Relaxed surfaces of TaP4Si2 (R3m)

Miller indices refer to the conventional cell with roughly a = 3.5 Å, c = 37.6 Å. A slab's termination, or an adsorbate's site, needn't be the most stable one. Unless it was free, the lattice is the bulk crystal's, which may come from another functional.

A (0001) slab (4 P, 2 Si and 1 Ta atoms), relaxed in r2SCAN+D4:
7
Lattice="3.5208 0 0 -1.7604 3.0491 0 0 0 24.211" pbc="T T F"
P 0 0 7.45
Si 0 2.033 8.42
P 0 2.033 10.641
Ta 1.76 1.016 12.105
P 0 2.033 13.57
Si 0 2.033 15.79
P 0 0 16.761
